Relaxed crystal structures

Mn2Ni2Pt3Au (Pmmm), relaxed in PBE:
{"group": "Pmmm", "cell": {"a": 3.869, "b": 3.926, "c": 7.52}, "sites": [["Mn", "2q", 0, 0, 0.2452], ["Ni", "2t", 0.5, 0.5, 0.2462], ["Pt", "1b", 0.5, 0, 0], ["Pt", "1e", 0, 0.5, 0], ["Pt", "1d", 0.5, 0, 0.5], ["Au", "1g", 0, 0.5, 0.5]]}
